Relaxed structures: P6422 TaSi2(0001) on P63/mcm Zr5Al3C(0001)

3 cells of TaSi2(0001) on 1 of Zr5Al3C(0001), with [01-10] along [11-20]; the film is strained by +0.5% and +0.5% in the plane and +0.0% along its normal. The learned potential PET-MAD placed the film on the substrate, for up to three pairs of terminations. DFT then relaxed up to 6 Å on each side of the interface, with the rest of the substrate held and the rest of the film rigid, and the same atoms of each slab alone.

The interface (15 Al, 5 C, 36 Si, 18 Ta and 25 Zr atoms), relaxed in r2SCAN+rVV10:
99
Lattice="8.2969 0 0 -4.1485 7.1853 0 0 0 40.32" pbc="T T F"
Zr 4.165 2.409 7.402
Zr -0.017 4.783 7.402
C -4.147 7.183 8.428
Al 3.339 0.003 8.763
Zr 6.237 0.003 8.843
Zr 1.031 1.785 8.847
Al -1.668 2.89 8.797
Al 2.476 4.295 8.764
Zr -3.115 5.398 8.846
C -4.147 7.182 9.965
Zr 4.141 2.394 10.127
Zr 0.005 4.798 10.126
Zr 1.872 0.001 11.54
Zr -0.933 1.618 11.542
Zr 3.216 5.566 11.541
Al 4.955 0.002 11.558
Al 1.67 2.898 11.559
Al -2.474 4.287 11.556
C 0 0 12.927
Zr 4.149 2.395 12.927
Zr 0 4.79 12.927
Al 3.324 0 14.331
Zr 6.44 0 14.331
Zr 0.928 1.608 14.331
Al -1.662 2.879 14.331
Al 2.486 4.306 14.331
Zr -3.22 5.577 14.331
C 0.01 0.002 15.754
Zr 4.133 2.413 15.773
Zr 0.005 4.763 15.776
Zr 1.882 0.006 17.131
Zr -0.935 1.631 17.104
Zr 3.217 5.564 17.106
Al 0.796 7.184 17.113
Al 1.703 2.938 17.209
Al 5.847 4.236 17.222
C 8.261 0.001 18.589
Zr 4.159 2.28 18.785
Zr 0.032 4.897 18.756
Zr 6.316 0.022 19.784
Zr 0.953 1.719 19.766
Al -1.633 2.949 19.784
Al 2.546 4.292 19.816
Zr 5.111 5.486 19.767
Al -1.044 7.176 19.968
Si 2.799 2.435 21.746
Si -1.297 4.94 21.683
Si 4.208 0.059 22.136
Si -0.139 2.498 22.06
Ta 5.42 2.488 22.126
Si 3.979 4.833 22.117
Ta 1.294 4.896 22.121
Ta 1.321 0.069 22.182
Si 6.885 0.14 22.284
Si 1.948 3.617 24.23
Ta -0.797 3.714 24.229
Si 4.808 3.781 24.244
Ta 3.374 1.322 24.253
Si 6.078 1.267 24.313
Si 0.655 1.38 24.278
Si -2.205 6.032 24.282
Si 0.655 6.13 24.282
Ta 3.372 6.074 24.355
Si 1.95 1.366 26.448
Si 0.651 3.663 26.417
Ta 3.371 3.707 26.439
Si 6.101 3.751 26.44
Ta -0.778 6.104 26.448
Si 4.784 1.262 26.451
Ta 7.521 1.32 26.453
Si -3.476 6.046 26.466
Si 1.929 6.162 26.472
Ta 1.3 0.114 28.649
Si 4.123 0.109 28.649
Si 6.772 0.119 28.646
Si -0.026 2.505 28.649
Si 2.624 2.514 28.646
Ta 5.448 2.509 28.649
Si -1.525 4.909 28.646
Ta 1.3 4.904 28.649
Si 4.123 4.9 28.649
Ta 3.375 1.312 30.813
Si 6.106 1.254 30.806
Si 0.647 1.369 30.81
Si 1.958 3.649 30.806
Ta -0.773 3.707 30.813
Si 4.795 3.764 30.81
Si -2.19 6.044 30.806
Ta 3.375 6.102 30.813
Si 0.647 6.159 30.81
Ta 7.524 1.314 32.899
Ta 3.376 3.709 32.899
Ta -0.773 6.104 32.899
Si 1.938 1.298 33.011
Si 4.81 1.335 33.005
Si 0.661 3.73 33.005
Si 6.086 3.693 33.011
Si -3.487 6.125 33.005
Si 1.938 6.089 33.011

The strained slab of P6422 TaSi2(0001) alone (36 Si and 18 Ta atoms), relaxed in r2SCAN+rVV10:
54
Lattice="8.2969 0 0 -4.1485 7.1853 0 0 0 24" pbc="T T F"
Si 4.05 0.038 6.445
Si 6.871 0.217 6.445
Si -0.098 2.433 6.445
Si 2.723 2.613 6.445
Si 4.05 4.828 6.445
Si -1.426 5.008 6.445
Ta 1.313 0.127 6.652
Ta 5.461 2.522 6.652
Ta 1.313 4.917 6.652
Si 6.112 1.243 8.699
Ta 3.384 1.323 8.696
Si 0.657 1.403 8.698
Si 1.963 3.638 8.699
Ta -0.765 3.718 8.696
Si 4.805 3.799 8.698
Si -2.185 6.033 8.699
Ta 3.384 6.113 8.696
Si 0.657 6.194 8.698
Ta -0.764 1.323 10.893
Si 4.808 1.28 10.878
Si 1.959 1.365 10.877
Si 0.66 3.676 10.878
Ta 3.384 3.718 10.893
Si 6.108 3.76 10.877
Si -3.489 6.071 10.878
Ta -0.764 6.113 10.893
Si 1.959 6.155 10.877
Ta 1.31 0.125 13.088
Si 4.133 0.12 13.087
Si 6.782 0.13 13.085
Si -0.016 2.515 13.087
Si 2.634 2.525 13.085
Ta 5.458 2.52 13.088
Si -1.515 4.92 13.085
Ta 1.31 4.915 13.088
Si 4.133 4.911 13.087
Si 6.117 1.265 15.245
Si 0.657 1.38 15.249
Si 1.968 3.66 15.245
Si 4.806 3.775 15.249
Si -2.18 6.055 15.245
Si 0.657 6.17 15.249
Ta 3.385 1.323 15.251
Ta -0.763 3.718 15.251
Ta 3.385 6.113 15.251
Ta -0.763 1.325 17.338
Ta 3.386 3.72 17.338
Ta -0.763 6.115 17.338
Si 1.948 1.309 17.45
Si 4.82 1.346 17.444
Si 0.671 3.741 17.444
Si 6.096 3.704 17.45
Si -3.477 6.136 17.444
Si 1.948 6.1 17.45

The interface (15 Al, 5 C, 36 Si, 18 Ta and 25 Zr atoms), relaxed in r2SCAN+rVV10:
99
Lattice="8.2969 0 0 -4.1485 7.1853 0 0 0 38.4" pbc="T T F"
Al -1.653 2.865 6.671
Al 2.497 4.323 6.676
Al -0.843 7.184 6.659
Zr 6.385 0.004 6.793
Zr 0.958 1.658 6.793
Zr -3.192 5.537 6.793
Zr 4.149 2.39 7.826
Zr 0.002 4.794 7.83
C 0 0.001 7.936
Al 4.908 0.002 9.332
Al 1.698 2.941 9.327
Al -2.452 4.246 9.326
Zr 1.857 0.001 9.46
Zr -0.925 1.609 9.463
Zr 3.224 5.58 9.464
C 0.003 0.001 10.822
Zr 4.15 2.397 10.834
Zr -0.001 4.788 10.833
Al 3.324 0 12.243
Zr 6.44 0 12.243
Zr 0.928 1.608 12.243
Al -1.662 2.879 12.243
Al 2.486 4.306 12.243
Zr -3.22 5.577 12.243
C 0 0 13.647
Zr 4.149 2.395 13.647
Zr 0 4.79 13.647
Al 5.777 4.324 14.976
Zr 3.229 5.603 15.021
Al 0.799 7.17 15.035
Zr 7.37 1.598 15.08
Al 1.675 2.897 15.099
Zr -2.325 7.183 15.103
Zr 4.233 2.379 16.382
Zr -0.124 4.773 16.381
C 8.262 0.001 16.621
Al 2.461 4.285 17.489
Al -0.797 7.18 17.774
Zr 6.366 0.02 17.925
Al 6.625 2.888 17.851
Zr 0.934 1.608 18.012
Zr 5.06 5.595 18.012
Zr 4.021 2.534 19.01
Zr 0.122 4.708 19.019
C 3.478 6.935 19.81
Si -2.22 4.546 20.586
Si 1.86 2.358 20.69
Ta -0.819 2.172 20.827
Si 1.841 6.949 20.818
Ta -0.784 7.029 20.814
Ta 3.353 4.681 20.903
Si -3.341 7.133 20.9
Si 4.843 2.25 21.248
Si 0.674 4.708 21.33
Si 2.754 1.052 23.039
Si -0.123 0.926 23.062
Si -1.411 3.426 23.055
Ta -2.842 5.757 23.074
Si 2.756 5.836 23.107
Ta 5.494 0.932 23.188
Ta 1.344 3.32 23.2
Si 3.992 3.398 23.163
Si -0.204 5.832 23.182
Si 6.912 0.913 25.316
Ta 1.315 0.981 25.259
Si 4.014 1.037 25.298
Si 2.744 3.306 25.34
Si -0.134 3.438 25.295
Ta 5.474 3.37 25.275
Si -1.446 5.705 25.314
Ta 1.316 5.767 25.282
Si 4.047 5.83 25.285
Ta -0.761 2.174 27.484
Si 2.062 2.169 27.483
Si 4.711 2.179 27.481
Si -2.087 4.564 27.483
Si 0.563 4.574 27.481
Ta 3.387 4.569 27.484
Si -3.586 6.969 27.481
Ta -0.761 6.964 27.484
Si 2.062 6.959 27.483
Si -0.103 0.918 29.641
Si 2.735 1.033 29.645
Ta 5.463 0.976 29.648
Si 4.046 3.313 29.641
Si -1.414 3.428 29.645
Ta 1.314 3.371 29.648
Si -0.103 5.708 29.641
Ta -2.834 5.766 29.648
Si 2.735 5.823 29.645
Ta 1.315 0.978 31.734
Ta 5.463 3.374 31.734
Ta 1.315 5.769 31.734
Si 4.026 0.963 31.846
Si 6.897 1 31.84
Si -0.123 3.358 31.846
Si 2.749 3.395 31.84
Si -1.4 5.79 31.84
Si 4.026 5.753 31.846
